Relaxed structures from a DFT study of Ca on In's site in In2O3 (Ia-3)

They can include metastable forms and reference structures, such as a clean host or a free molecule. Learned potentials proposed many of the starting structures, and made any amorphous part.

A periodic cell (CaIn63O96, charge -1), relaxed in HSE06:
160
Lattice="-10.1395 0 10.1395 -10.1395 0 -10.1395 0 -10.1395 -10.1395" pbc="T T T"
O -8.909 -9.022 -16.78
O -11.608 -9.002 -16.242
In -10.139 -7.59 -15.543
In -7.602 -9.789 -15.214
O -13.652 -8.94 -14.095
O -9.015 -8.567 -14.011
O -11.258 -6.641 -13.978
O -6.263 -9.024 -13.646
In -14.866 -10.134 -12.681
In -9.796 -10.136 -12.68
In -4.72 -10.134 -12.677
In -12.679 -7.604 -12.67
In -7.605 -7.605 -12.674
In -10.49 -5.075 -12.671
O -11.338 -9.029 -11.704
O -8.948 -6.185 -11.702
O -3.953 -8.568 -11.37
O -8.582 -8.948 -11.259
O -14.099 -8.574 -11.33
O -6.196 -6.642 -11.337
O -11.255 -3.507 -11.332
O -11.709 -6.267 -11.235
In -10.144 -7.605 -10.483
In -12.677 -9.795 -10.14
In -2.521 -9.805 -10.14
In -7.608 -5.42 -10.134
In -12.676 -4.726 -10.135
In -15.211 -7.603 -9.795
In -5.072 -7.619 -9.805
In -10.145 -2.538 -9.789
O -3.603 -6.207 -9.106
O -16.775 -8.942 -9.029
O -6.676 -8.945 -9.028
O -1.034 -8.672 -9.002
O -13.646 -6.265 -9.021
O -8.577 -3.877 -9.024
O -11.712 -1.231 -9.022
O -11.258 -8.576 -8.944
O -9.045 -6.638 -8.941
O -14.1 -3.505 -8.942
O -3.933 -9.106 -8.671
O -14.015 -9.021 -8.575
O -16.401 -6.181 -8.574
O -6.302 -6.187 -8.568
O -11.338 -3.974 -8.571
O -8.943 -1.125 -8.567
In -15.554 -10.135 -7.605
In -17.741 -7.601 -7.603
In -12.675 -7.604 -7.604
In -7.609 -7.608 -7.605
Ca -2.536 -7.605 -7.604
In -14.866 -5.068 -7.602
In -9.796 -5.074 -7.604
In -4.736 -5.069 -7.619
In -12.674 -2.538 -7.601
In -7.605 -2.535 -7.604
In -10.475 -0.001 -7.589
O -8.949 -9.028 -6.635
O -11.335 -6.188 -6.633
O -16.398 -3.95 -6.635
O -6.268 -3.944 -6.641
O -14.011 -1.114 -6.627
O -1.138 -6.103 -6.537
O -16.305 -8.571 -6.267
O -6.184 -8.581 -6.269
O -14.092 -6.633 -6.264
O -9.02 -3.512 -6.261
O -11.251 -1.605 -6.264
O -11.704 -8.944 -6.188
O -4.037 -6.537 -6.207
O -18.674 -6.264 -6.181
O -8.575 -6.267 -6.18
O -13.645 -3.878 -6.181
O -3.499 -3.838 -6.187
O -6.633 -1.193 -6.184
In -10.139 -7.606 -5.414
In -15.204 -2.528 -5.414
In -5.065 -2.532 -5.42
In -7.599 -9.795 -5.075
In -12.673 -5.414 -5.068
In -2.551 -5.404 -5.068
In -17.737 -4.723 -5.067
In -7.599 -4.725 -5.073
In -12.655 -0.343 -5.062
In -15.206 -7.604 -4.725
In -5.078 -7.584 -4.727
In -10.138 -2.543 -4.723
O -13.641 -8.942 -3.974
O -8.571 -1.193 -3.956
O -9.021 -8.574 -3.881
O -11.252 -6.635 -3.878
O -16.768 -6.261 -3.949
O -6.649 -6.256 -3.941
O -11.706 -3.882 -3.95
O -1.573 -3.872 -3.944
O -16.323 -3.499 -3.874
O -6.183 -3.5 -3.876
O -14.089 -1.564 -3.874
O -3.956 -1.563 -3.877
O -6.266 -9.019 -3.506
O -14.013 -6.18 -3.505
O -3.877 -6.181 -3.464
O -19.087 -3.957 -3.5
O -8.945 -3.957 -3.499
O -11.327 -1.128 -3.491
In -12.671 -7.606 -2.538
In -7.605 -7.605 -2.535
In -15.554 -5.073 -2.528
In -10.485 -5.075 -2.528
In -5.417 -5.067 -2.526
In -17.747 -2.537 -2.533
In -12.675 -2.535 -2.535
In -7.604 -2.533 -2.536
In -2.536 -2.535 -2.535
O -11.334 -9.028 -1.605
O -8.945 -6.19 -1.563
O -14.023 -3.941 -1.578
O -3.879 -3.949 -1.558
O -16.405 -1.113 -1.57
O -6.264 -1.113 -1.569
O -6.19 -6.635 -1.188
O -11.261 -3.506 -1.195
O -19.167 -1.569 -1.193
O -9.027 -1.57 -1.195
O -8.561 -8.953 -1.128
O -11.698 -6.269 -1.114
O -16.779 -3.876 -1.113
O -6.641 -3.874 -1.113
O -13.645 -1.188 -1.119
O -3.499 -1.198 -1.125
In -10.133 -7.625 -0.343
In -15.213 -2.527 -0.347
In -5.067 -2.529 -0.344
In -7.612 -5.414 0.006
In -12.696 -4.727 -0.007
In -17.751 -0.345 0.004
In -7.613 -0.347 -0.002
In -10.146 -2.542 0.345
O -8.577 -3.874 1.121
O -11.706 -1.191 1.112
O -9.026 -6.628 1.199
O -14.099 -3.464 1.194
O -16.33 -1.558 1.191
O -6.199 -1.578 1.187
O -11.339 -3.956 1.558
O -8.952 -1.12 1.566
In -12.676 -2.531 2.532
In -7.605 -2.535 2.535
In -10.484 -0.001 2.533
In -5.413 -0.007 2.515
In -9.797 -5.062 2.556
O -14.012 -1.096 3.501
O -9.012 -3.491 3.883
O -11.25 -1.565 3.872
O -6.634 -1.195 3.949
In -12.674 -0.344 5.066
In -10.144 -2.541 5.415
O -8.57 -1.195 6.183
O -11.332 -1.12 6.628
In -9.793 -0.002 7.597

A periodic cell (CaIn63O96, charge -1), relaxed in DD-r2SCAN (23.2% exact exchange):
160
Lattice="-10.079 0 10.079 -10.079 0 -10.079 0 -10.079 -10.079" pbc="T T T"
O -8.853 -8.971 -16.681
O -11.537 -8.947 -16.139
In -10.077 -7.543 -15.45
In -7.557 -9.731 -15.123
O -13.571 -8.886 -14.013
O -8.963 -8.516 -13.926
O -11.187 -6.602 -13.892
O -6.228 -8.973 -13.565
In -14.778 -10.074 -12.604
In -9.738 -10.075 -12.606
In -4.692 -10.074 -12.602
In -12.602 -7.56 -12.595
In -7.56 -7.559 -12.598
In -10.427 -5.045 -12.595
O -11.272 -8.979 -11.634
O -8.892 -6.145 -11.632
O -14.017 -8.523 -11.265
O -3.933 -8.516 -11.305
O -6.157 -6.602 -11.271
O -11.185 -3.486 -11.266
O -8.53 -8.893 -11.189
O -11.64 -6.233 -11.165
In -10.083 -7.56 -10.42
In -12.601 -9.738 -10.079
In -2.504 -9.747 -10.081
In -7.563 -5.387 -10.073
In -12.601 -4.698 -10.075
In -15.12 -7.557 -9.737
In -5.043 -7.576 -9.746
In -10.085 -2.523 -9.731
O -3.583 -6.171 -9.057
O -16.675 -8.887 -8.979
O -6.637 -8.89 -8.975
O -13.565 -6.229 -8.97
O -8.526 -3.852 -8.973
O -11.643 -1.226 -8.971
O -1.022 -8.622 -8.947
O -11.188 -8.524 -8.889
O -8.994 -6.599 -8.885
O -14.019 -3.484 -8.886
O -3.908 -9.058 -8.621
O -13.929 -8.97 -8.524
O -16.305 -6.141 -8.523
O -6.266 -6.147 -8.516
O -11.273 -3.953 -8.519
O -8.888 -1.116 -8.516
In -15.46 -10.075 -7.56
In -17.635 -7.556 -7.559
In -12.599 -7.559 -7.559
In -7.564 -7.562 -7.558
Ca -2.52 -7.559 -7.559
In -14.778 -5.039 -7.557
In -9.738 -5.043 -7.558
In -4.708 -5.037 -7.575
In -12.6 -2.523 -7.556
In -7.56 -2.52 -7.559
In -10.412 -0.002 -7.542
O -8.893 -8.977 -6.595
O -11.27 -6.148 -6.594
O -16.302 -3.93 -6.595
O -6.232 -3.923 -6.602
O -13.926 -1.105 -6.587
O -1.133 -6.06 -6.496
O -16.205 -8.519 -6.233
O -6.145 -8.531 -6.232
O -14.01 -6.594 -6.229
O -4.019 -6.496 -6.171
O -8.969 -3.49 -6.225
O -11.183 -1.596 -6.228
O -11.634 -8.889 -6.148
O -18.562 -6.228 -6.142
O -8.524 -6.232 -6.139
O -13.563 -3.853 -6.141
O -3.477 -3.813 -6.146
O -6.594 -1.187 -6.145
In -10.079 -7.561 -5.38
In -15.115 -2.514 -5.38
In -5.035 -2.516 -5.387
In -7.554 -9.738 -5.044
In -12.597 -5.381 -5.038
In -2.537 -5.372 -5.037
In -17.631 -4.695 -5.036
In -7.553 -4.697 -5.043
In -12.581 -0.341 -5.031
In -15.115 -7.558 -4.698
In -5.048 -7.541 -4.698
In -10.077 -2.527 -4.695
O -13.559 -8.885 -3.953
O -8.97 -8.523 -3.855
O -11.182 -6.595 -3.853
O -16.668 -6.226 -3.928
O -6.61 -6.221 -3.92
O -11.636 -3.856 -3.929
O -1.564 -3.847 -3.923
O -6.143 -3.479 -3.851
O -3.935 -1.553 -3.852
O -8.519 -1.188 -3.936
O -16.223 -3.479 -3.848
O -14.009 -1.555 -3.848
O -6.231 -8.969 -3.484
O -13.927 -6.139 -3.483
O -18.971 -3.937 -3.479
O -8.889 -3.936 -3.478
O -11.262 -1.119 -3.47
O -3.851 -6.142 -3.443
In -12.596 -7.559 -2.523
In -7.56 -7.559 -2.519
In -15.461 -5.043 -2.512
In -10.42 -5.044 -2.513
In -5.384 -5.036 -2.512
In -17.641 -2.522 -2.517
In -12.599 -2.52 -2.519
In -7.557 -2.517 -2.522
In -2.52 -2.52 -2.519
O -11.269 -8.976 -1.596
O -8.889 -6.15 -1.555
O -13.937 -3.92 -1.569
O -16.31 -1.104 -1.56
O -6.228 -1.103 -1.56
O -3.854 -3.928 -1.549
O -6.15 -6.595 -1.183
O -11.19 -3.484 -1.191
O -19.056 -1.56 -1.188
O -8.976 -1.561 -1.191
O -8.51 -8.897 -1.119
O -11.628 -6.232 -1.105
O -16.679 -3.851 -1.102
O -6.601 -3.848 -1.103
O -13.563 -1.183 -1.109
O -3.477 -1.192 -1.116
In -10.072 -7.577 -0.341
In -15.122 -2.512 -0.344
In -5.036 -2.512 -0.341
In -7.566 -5.38 0.005
In -12.618 -4.698 -0.007
In -17.646 -0.342 0.004
In -7.568 -0.344 -0.002
In -10.084 -2.525 0.341
O -8.524 -3.848 1.111
O -11.635 -1.186 1.102
O -8.975 -6.588 1.193
O -14.016 -3.443 1.19
O -6.16 -1.569 1.182
O -16.23 -1.549 1.187
O -11.272 -3.934 1.549
O -8.896 -1.11 1.556
In -9.738 -5.032 2.538
In -12.599 -2.516 2.517
In -7.56 -2.52 2.52
In -10.421 -0.001 2.518
In -5.381 -0.007 2.502
O -13.925 -1.086 3.48
O -11.18 -1.555 3.848
O -8.96 -3.47 3.858
O -6.596 -1.191 3.93
In -12.598 -0.341 5.036
In -10.083 -2.527 5.382
O -8.519 -1.191 6.144
O -11.266 -1.111 6.589
In -9.736 -0.003 7.552

A periodic cell (CaIn63O96, charge -1), relaxed in r2SCAN:
160
Lattice="-10.1569 0 10.1569 -10.1569 0 -10.1569 0 -10.1569 -10.1569" pbc="T T T"
O -8.926 -9.038 -16.811
O -11.633 -9.013 -16.27
In -10.157 -7.602 -15.572
In -7.616 -9.806 -15.24
O -13.674 -8.956 -14.12
O -9.032 -8.58 -14.035
O -11.276 -6.654 -14.003
O -6.274 -9.041 -13.668
In -14.892 -10.152 -12.702
In -9.812 -10.153 -12.703
In -4.728 -10.151 -12.698
In -12.7 -7.618 -12.692
In -7.618 -7.618 -12.696
In -10.509 -5.084 -12.693
O -11.358 -9.046 -11.725
O -8.962 -6.194 -11.724
O -14.124 -8.588 -11.35
O -3.96 -8.581 -11.388
O -6.205 -6.655 -11.356
O -11.273 -3.511 -11.352
O -8.595 -8.963 -11.277
O -11.731 -6.279 -11.254
In -10.161 -7.619 -10.501
In -12.699 -9.812 -10.157
In -2.524 -9.82 -10.158
In -7.621 -5.43 -10.151
In -12.698 -4.734 -10.153
In -15.237 -7.615 -9.812
In -5.08 -7.634 -9.819
In -10.163 -2.542 -9.805
O -3.603 -6.222 -9.121
O -16.805 -8.957 -9.046
O -6.688 -8.96 -9.043
O -1.036 -8.681 -9.013
O -11.276 -8.589 -8.959
O -9.06 -6.652 -8.955
O -13.668 -6.276 -9.037
O -8.591 -3.883 -9.041
O -14.126 -3.509 -8.956
O -11.734 -1.232 -9.038
O -3.936 -9.122 -8.681
O -14.039 -9.038 -8.588
O -16.43 -6.19 -8.588
O -6.311 -6.197 -8.58
O -11.359 -3.981 -8.583
O -8.958 -1.125 -8.58
In -15.581 -10.153 -7.618
In -17.772 -7.614 -7.617
In -12.697 -7.618 -7.617
In -7.622 -7.621 -7.617
Ca -2.54 -7.618 -7.617
In -14.891 -5.077 -7.615
In -9.813 -5.082 -7.616
In -4.742 -5.077 -7.633
In -12.697 -2.543 -7.614
In -7.618 -2.539 -7.617
In -10.495 -0.001 -7.601
O -6.278 -3.953 -6.654
O -8.964 -9.045 -6.647
O -11.355 -6.197 -6.646
O -1.144 -6.113 -6.554
O -16.427 -3.958 -6.647
O -14.035 -1.115 -6.64
O -16.333 -8.584 -6.279
O -6.194 -8.595 -6.279
O -14.117 -6.646 -6.275
O -9.036 -3.516 -6.272
O -11.271 -1.608 -6.275
O -11.726 -8.959 -6.197
O -4.044 -6.554 -6.221
O -18.706 -6.275 -6.191
O -8.588 -6.278 -6.188
O -13.667 -3.884 -6.19
O -3.503 -3.847 -6.196
O -6.646 -1.195 -6.194
In -10.157 -7.62 -5.423
In -15.231 -2.533 -5.422
In -5.074 -2.536 -5.429
In -7.612 -9.813 -5.083
In -12.695 -5.423 -5.077
In -2.556 -5.415 -5.077
In -17.768 -4.731 -5.075
In -7.611 -4.733 -5.082
In -12.678 -0.343 -5.071
In -15.232 -7.617 -4.733
In -5.087 -7.598 -4.734
In -10.155 -2.547 -4.731
O -13.663 -8.956 -3.98
O -16.799 -6.272 -3.957
O -11.727 -3.887 -3.958
O -1.577 -3.879 -3.953
O -8.584 -1.196 -3.965
O -9.038 -8.587 -3.887
O -11.27 -6.647 -3.884
O -6.662 -6.268 -3.949
O -16.35 -3.504 -3.879
O -6.192 -3.505 -3.882
O -14.115 -1.568 -3.879
O -3.964 -1.567 -3.883
O -6.278 -9.036 -3.51
O -14.036 -6.189 -3.509
O -3.883 -6.191 -3.469
O -19.119 -3.966 -3.504
O -8.959 -3.965 -3.504
O -11.347 -1.129 -3.496
In -12.693 -7.617 -2.542
In -7.618 -7.618 -2.539
In -15.581 -5.082 -2.532
In -10.502 -5.083 -2.532
In -5.427 -5.076 -2.531
In -17.778 -2.542 -2.536
In -12.697 -2.539 -2.539
In -7.616 -2.537 -2.541
In -2.54 -2.539 -2.539
O -11.354 -9.044 -1.608
O -8.959 -6.199 -1.568
O -3.885 -3.957 -1.562
O -14.046 -3.949 -1.582
O -16.435 -1.114 -1.574
O -6.275 -1.113 -1.573
O -6.199 -6.648 -1.191
O -11.278 -3.51 -1.198
O -19.202 -1.573 -1.195
O -9.044 -1.574 -1.198
O -8.575 -8.967 -1.129
O -11.719 -6.279 -1.115
O -16.81 -3.883 -1.113
O -6.653 -3.879 -1.113
O -13.667 -1.191 -1.119
O -3.503 -1.199 -1.125
In -10.15 -7.637 -0.343
In -15.239 -2.532 -0.347
In -5.075 -2.532 -0.345
In -7.625 -5.423 0.005
In -12.716 -4.735 -0.007
In -17.782 -0.345 0.004
In -7.626 -0.347 -0.002
In -10.163 -2.545 0.345
O -8.589 -3.88 1.122
O -11.727 -1.194 1.112
O -9.043 -6.64 1.202
O -14.123 -3.47 1.197
O -16.357 -1.562 1.194
O -6.208 -1.582 1.19
O -11.359 -3.963 1.562
O -8.967 -1.12 1.57
In -12.697 -2.536 2.536
In -7.618 -2.539 2.54
In -10.502 -0.001 2.538
In -5.423 -0.007 2.521
In -9.814 -5.071 2.559
O -14.035 -1.097 3.506
O -9.028 -3.496 3.889
O -11.268 -1.569 3.879
O -6.647 -1.198 3.958
In -12.696 -0.345 5.075
In -10.161 -2.546 5.424
O -8.584 -1.199 6.193
O -11.352 -1.121 6.642
In -9.81 -0.003 7.611

A periodic cell (CaIn127O192, charge -1), relaxed in r2SCAN:
320
Lattice="10.1569 10.1569 -10.1569 -10.1569 10.1569 10.1569 10.1569 -10.1569 10.1569" pbc="T T T"
In 9.82 10.156 -7.602
O 11.28 6.64 -6.271
O 9.042 8.546 -6.276
O 6.643 6.269 -6.193
O 8.682 11.299 -6.112
In 12.697 5.421 -5.077
In 7.636 9.812 -5.07
In 10.158 7.612 -4.731
In 5.069 12.715 -4.733
O 8.584 6.267 -3.957
O 6.638 11.356 -3.96
O 3.963 6.651 -3.881
O 6.198 8.584 -3.876
O 6.274 3.963 -3.508
O 11.353 6.192 -3.505
O 8.967 9.025 -3.493
O 3.875 11.278 -3.505
In 7.615 2.538 -2.539
In 4.732 5.079 -2.539
In 9.81 5.075 -2.538
In 14.888 5.074 -2.532
In 2.539 7.618 -2.539
In 7.617 7.615 -2.536
In 5.423 10.161 -2.545
In 2.536 12.696 -2.536
In 7.615 12.695 -2.535
In 4.731 15.238 -2.533
O 11.349 3.96 -1.571
O 6.274 6.192 -1.569
O 3.881 9.042 -1.572
O 8.96 11.268 -1.566
O 6.191 1.571 -1.198
O 16.353 1.575 -1.234
O 3.964 3.51 -1.199
O 14.107 3.502 -1.202
O 9.04 6.645 -1.194
O 11.273 8.589 -1.198
O 6.192 11.722 -1.19
O 3.956 13.664 -1.188
O 1.585 1.19 -1.132
O 11.718 1.193 -1.124
O 8.581 3.879 -1.117
O 3.505 6.276 -1.115
O 13.66 6.275 -1.114
O 6.646 8.958 -1.114
O 1.568 11.353 -1.113
O 3.505 16.433 -1.113
In 10.153 2.537 -0.345
In 5.077 7.618 -0.346
In 7.615 0.345 0.001
In 17.79 0.336 -0.001
In 2.533 4.733 0.004
In 12.693 4.728 0.005
In 7.618 5.422 0.001
In 2.538 9.811 0
In 7.617 10.5 -0.001
In 2.538 14.89 0.003
In 5.077 2.54 0.343
In 15.233 2.523 0.336
In -0.004 7.612 0.345
In 10.157 7.618 0.343
In 5.077 12.696 0.347
In -0.005 17.773 0.351
O 3.511 1.197 1.111
O 13.624 1.197 1.114
O -1.034 1.475 1.142
O 6.652 3.881 1.116
O 1.573 6.281 1.121
O 11.723 6.278 1.114
O 8.586 8.959 1.113
O 3.507 11.353 1.116
O 1.57 16.428 1.119
O 9.038 1.567 1.197
O 1.117 3.518 1.199
O 11.25 3.51 1.199
O 6.194 6.649 1.196
O 3.965 8.588 1.196
O -1.117 11.731 1.198
O 1.116 13.66 1.199
O 16.376 1.034 1.474
O 1.202 -1.128 1.577
O 11.345 -1.121 1.572
O 6.276 1.117 1.57
O 3.888 3.964 1.565
O 14.001 3.961 1.575
O -1.199 6.197 1.56
O 8.958 6.195 1.572
O 1.199 9.043 1.568
O 6.276 11.273 1.574
O 3.88 14.119 1.575
O -1.2 16.329 1.569
In 2.539 -2.541 2.542
In 7.616 -2.539 2.541
In 4.734 0.001 2.539
In 9.81 -0.001 2.54
In 14.89 -0.008 2.52
Ca -2.54 2.539 2.539
In 2.543 2.541 2.538
In 7.617 2.539 2.539
In 12.691 2.538 2.54
In 5.424 5.079 2.539
In 10.501 5.078 2.539
In -2.539 7.622 2.538
In 2.542 7.621 2.539
In 7.618 7.618 2.537
In -0.344 10.156 2.539
In 4.734 10.158 2.54
In 9.812 10.158 2.537
In -2.54 12.696 2.539
In 2.539 12.694 2.54
In 0.345 15.233 2.541
In -2.541 17.77 2.541
In 0.345 5.087 2.558
O 6.277 -1.116 3.507
O 16.434 -1.118 3.518
O 1.233 1.118 3.503
O 11.346 1.115 3.513
O 8.958 3.962 3.509
O 3.89 6.2 3.507
O 14.032 6.207 3.502
O 6.277 9.041 3.503
O 1.197 11.271 3.508
O -1.197 14.117 3.512
O 3.883 16.35 3.509
O -1.142 4.045 3.604
O 11.269 -3.51 3.882
O 9.04 -1.57 3.883
O 3.984 1.569 3.879
O 14.117 1.561 3.88
O 6.197 3.512 3.882
O 16.268 3.604 3.937
O 11.27 6.65 3.879
O 1.131 6.664 3.889
O -1.112 8.591 3.882
O 9.042 8.587 3.877
O 3.962 11.729 3.88
O 6.195 13.666 3.88
O 6.649 -3.88 3.965
O 3.512 -1.199 3.965
O 13.661 -1.202 3.958
O 8.583 1.198 3.962
O 1.611 3.881 3.964
O 11.723 3.882 3.967
O -3.504 6.312 3.961
O 6.653 6.277 3.962
O 3.511 8.963 3.963
O -1.57 11.355 3.962
O 8.59 11.354 3.96
O 1.57 14.034 3.964
In 5.077 -2.539 4.736
In 15.238 -2.533 4.733
In 10.157 2.539 4.735
In 0.001 2.555 4.742
In 5.081 7.619 4.732
In -0.001 12.694 4.734
In 12.696 -4.732 5.079
In 7.617 -0.344 5.077
In 12.701 0.346 5.075
In 2.541 0.351 5.074
In -2.556 4.742 5.08
In 7.619 4.734 5.078
In 2.544 5.426 5.081
In 12.702 5.425 5.074
In -2.54 9.813 5.078
In 7.619 9.812 5.076
In 2.539 10.5 5.08
In -2.54 14.889 5.079
In 10.157 -2.539 5.425
In 5.081 2.541 5.424
In -0.005 7.611 5.425
In 10.158 7.616 5.421
In -5.078 12.696 5.422
In 5.078 12.696 5.423
O 8.588 -3.879 6.192
O 1.574 -1.196 6.193
O 11.729 -1.197 6.193
O 6.653 1.199 6.195
O 3.517 3.886 6.202
O 13.649 3.889 6.21
O -1.577 6.281 6.207
O 8.587 6.273 6.193
O 1.568 8.959 6.195
O -3.507 11.356 6.194
O 6.647 11.356 6.172
O 3.507 14.037 6.192
O 3.961 -3.51 6.277
O 6.194 -1.566 6.272
O 1.128 1.577 6.281
O 11.27 1.568 6.278
O -1.118 3.503 6.312
O 9.043 3.508 6.277
O -6.193 6.654 6.275
O 3.965 6.652 6.275
O -3.966 8.591 6.278
O 6.197 8.586 6.271
O 1.114 11.727 6.273
O -1.117 13.66 6.277
O 6.274 -6.189 6.645
O 8.96 -1.113 6.647
O 3.886 1.119 6.649
O 6.279 3.964 6.649
O 11.354 6.195 6.647
O -1.2 9.044 6.649
O 8.963 9.033 6.64
O -6.273 11.273 6.645
O 3.879 11.271 6.645
O 11.354 -3.964 6.651
O -3.882 3.964 6.69
O 1.196 6.193 6.653
In 9.811 -5.082 7.624
In 2.539 -2.539 7.618
In 7.617 -2.536 7.615
In 0.346 0.005 7.611
In 5.424 0.003 7.617
In 10.502 0 7.617
In 2.54 2.542 7.618
In 7.619 2.541 7.618
In -0.351 5.074 7.62
In 4.736 5.08 7.62
In 9.814 5.08 7.618
In -7.618 7.618 7.618
In -2.543 7.619 7.619
In 2.539 7.618 7.618
In 7.62 7.617 7.616
In -4.736 10.156 7.618
In 0.342 10.156 7.616
In 5.429 10.162 7.616
In -7.615 12.696 7.615
In 2.537 12.694 7.617
O 8.959 11.272 8.546
O 11.359 -6.199 8.584
O 6.267 -3.946 8.572
O 3.881 -1.113 8.584
O 8.961 1.116 8.586
O 1.199 3.965 8.591
O 11.35 3.963 8.591
O -3.886 6.202 8.596
O 6.277 6.192 8.586
O -6.277 9.041 8.589
O 3.881 9.043 8.582
O -1.202 11.271 8.586
O 8.596 -6.277 9.039
O 9.036 -3.505 8.955
O 11.271 -1.572 8.96
O 6.65 -1.188 9.035
O 1.57 1.199 9.043
O 6.195 1.575 8.959
O 3.964 3.509 8.962
O 8.585 3.88 9.041
O 3.509 6.277 9.041
O -1.119 6.649 8.965
O 9.043 6.645 8.958
O 1.113 8.584 8.96
O 11.27 8.582 8.961
O -3.51 8.963 9.043
O 6.655 8.955 9.029
O -1.569 3.88 9.063
In 10.165 -7.636 9.812
In 5.076 -2.533 9.81
In -0.001 2.539 9.813
In 10.155 2.54 9.813
In -5.08 7.62 9.815
In 5.083 7.625 9.81
In 7.598 -4.733 10.148
In 2.537 -0.342 10.156
In 7.618 0.347 10.156
In 2.539 4.736 10.156
In -2.542 5.424 10.16
In 7.617 5.423 10.157
In -7.625 9.81 10.162
In 2.533 9.81 10.155
In 5.079 2.542 10.502
In -0.004 7.617 10.503
O 6.552 -6.22 11.191
O 3.954 -1.561 11.35
O 8.591 -1.19 11.271
O 3.507 1.202 11.271
O -3.512 3.882 11.276
O 6.647 3.881 11.274
O 1.566 6.272 11.273
O 3.946 8.572 11.347
O 8.581 8.923 11.275
O -1.576 8.959 11.274
O 6.192 -3.467 11.354
O -1.117 1.57 11.355
O 1.115 3.507 11.356
O -3.965 6.649 11.358
O 6.189 6.645 11.353
O -6.193 8.586 11.356
O 1.194 -1.114 11.726
O 6.275 1.119 11.724
O 3.88 3.965 11.728
O -1.2 6.195 11.732
In 5.414 -5.077 12.68
In 2.538 -2.537 12.693
In 4.733 0.003 12.694
In -2.54 2.539 12.696
In 2.539 2.542 12.695
In -4.734 5.078 12.698
In 0.343 5.077 12.696
In 5.421 5.079 12.697
In 2.536 7.615 12.696
O 6.277 -1.094 13.667
O 1.198 1.117 13.66
O -1.198 3.963 13.662
O 3.879 6.192 13.667
O 3.961 1.575 14.036
O 6.194 3.505 14.038
O 3.507 -1.192 14.117
O 1.57 3.883 14.119
In 5.082 -2.537 14.885
In 0 2.54 14.889
In 2.54 0.346 15.232
In -2.539 4.735 15.236
O 1.573 -1.197 16.349
O 3.509 3.883 16.349
O 1.121 1.572 16.424
O -1.115 3.513 16.425
In 0.346 -0.002 17.769
In -2.538 2.54 17.77
